Relaxed structures: SnO on Mo0.25W0.75Se2

In the stack, the two sheets are strained by up to about 3% to share a cell.

The stack (Mo6O32Se48Sn32W18), relaxed in r2SCAN+rVV10:
136
Lattice="13.3891 0 0 2.6878 16.9431 0 0 0 23.5156" pbc="T T F"
Se 3.27 1.885 7
Se 6.616 1.885 7.002
Se 9.963 1.885 7.005
Se 13.31 1.885 6.997
Se 1.484 4.712 6.995
Se 4.837 4.707 7
Se 8.179 4.712 7.001
Se 11.53 4.707 7.002
Se 3.049 7.535 6.994
Se 6.399 7.532 7.006
Se 9.743 7.534 7
Se 13.092 7.532 7.004
Se 4.614 10.357 6.996
Se 7.962 10.356 7.003
Se 11.307 10.357 7.001
Se 14.656 10.356 6.999
Se 2.828 13.183 6.999
Se 6.179 13.18 6.999
Se 9.523 13.183 7.006
Se 12.872 13.18 7.001
Se 4.394 16.005 6.995
Se 7.743 16.004 7.002
Se 11.088 16.005 7.001
Se 14.435 16.004 7.001
W 1.567 2.824 8.658
W 4.925 2.82 8.666
W 8.261 2.823 8.668
W 11.621 2.819 8.667
Mo 3.136 5.643 8.656
W 6.483 5.635 8.669
Mo 9.83 5.643 8.667
W 13.178 5.634 8.666
W 1.359 8.47 8.663
W 4.694 8.468 8.66
W 8.054 8.469 8.67
W 11.388 8.468 8.666
W 2.918 11.285 8.657
Mo 6.261 11.29 8.666
W 9.612 11.284 8.668
Mo 12.957 11.289 8.667
W 4.489 14.116 8.657
W 7.82 14.117 8.669
W 11.182 14.117 8.667
W 14.515 14.116 8.666
Mo 2.695 16.939 8.662
W 6.045 16.93 8.66
Mo 9.39 16.939 8.67
W 12.739 16.929 8.666
Se 3.263 1.883 10.321
Se 6.616 1.888 10.339
Se 9.964 1.882 10.331
Se 13.317 1.888 10.33
Se 1.49 4.713 10.321
Se 4.829 4.707 10.335
Se 8.179 4.713 10.336
Se 11.53 4.704 10.337
Se 3.048 7.532 10.318
Se 6.395 7.534 10.335
Se 9.743 7.533 10.335
Se 13.093 7.533 10.332
Se 4.607 10.356 10.325
Se 7.962 10.359 10.338
Se 11.308 10.354 10.335
Se 14.662 10.359 10.329
Se 2.835 13.184 10.317
Se 6.172 13.179 10.336
Se 9.523 13.184 10.332
Se 12.872 13.177 10.338
Se 4.393 16.004 10.317
Se 7.739 16.006 10.339
Se 11.089 16.004 10.334
Se 14.437 16.005 10.336
Sn 7.004 0.171 14.151
Sn 12.19 1.226 14.155
Sn 3.999 2.291 14.158
Sn 9.182 3.346 14.152
Sn 0.978 4.404 14.161
Sn 6.174 5.465 14.151
Sn 11.359 6.523 14.153
Sn 3.161 7.584 14.164
Sn 8.348 8.642 14.151
Sn 13.534 9.698 14.155
Sn 5.343 10.763 14.158
Sn 10.526 11.818 14.152
Sn 2.322 12.876 14.161
Sn 7.518 13.937 14.151
Sn 12.703 14.995 14.153
Sn 4.505 16.055 14.164
O 2.906 0.7 15.291
O 8.092 1.758 15.289
O 13.283 2.816 15.292
O 5.084 3.878 15.292
O 10.271 4.935 15.29
O 2.069 5.993 15.292
O 7.261 7.054 15.29
O 12.449 8.112 15.292
O 4.25 9.172 15.291
O 9.436 10.23 15.289
O 14.626 11.287 15.293
O 6.428 12.349 15.292
O 11.615 13.407 15.29
O 3.413 14.465 15.292
O 8.605 15.525 15.29
O 13.792 16.584 15.291
O 0.309 0.172 15.376
O 5.5 1.228 15.375
O 10.687 2.288 15.375
O 2.488 3.347 15.375
O 7.677 4.406 15.372
O 12.863 5.465 15.377
O 4.666 6.522 15.376
O 9.854 7.583 15.373
O 1.653 8.643 15.376
O 6.844 9.7 15.375
O 12.031 10.76 15.375
O 3.832 11.819 15.376
O 9.021 12.878 15.373
O 14.207 13.937 15.377
O 6.01 14.993 15.376
O 11.198 16.055 15.373
Sn 9.597 0.7 16.511
Sn 1.402 1.759 16.512
Sn 6.588 2.818 16.512
Sn 11.778 3.873 16.513
Sn 3.576 4.934 16.512
Sn 8.767 5.996 16.511
Sn 13.95 7.053 16.513
Sn 5.757 8.109 16.512
Sn 10.941 9.171 16.511
Sn 2.745 10.231 16.512
Sn 7.932 11.289 16.512
Sn 13.122 12.345 16.513
Sn 4.92 13.406 16.512
Sn 10.111 14.467 16.511
Sn 15.294 15.525 16.513
Sn 7.101 16.581 16.512
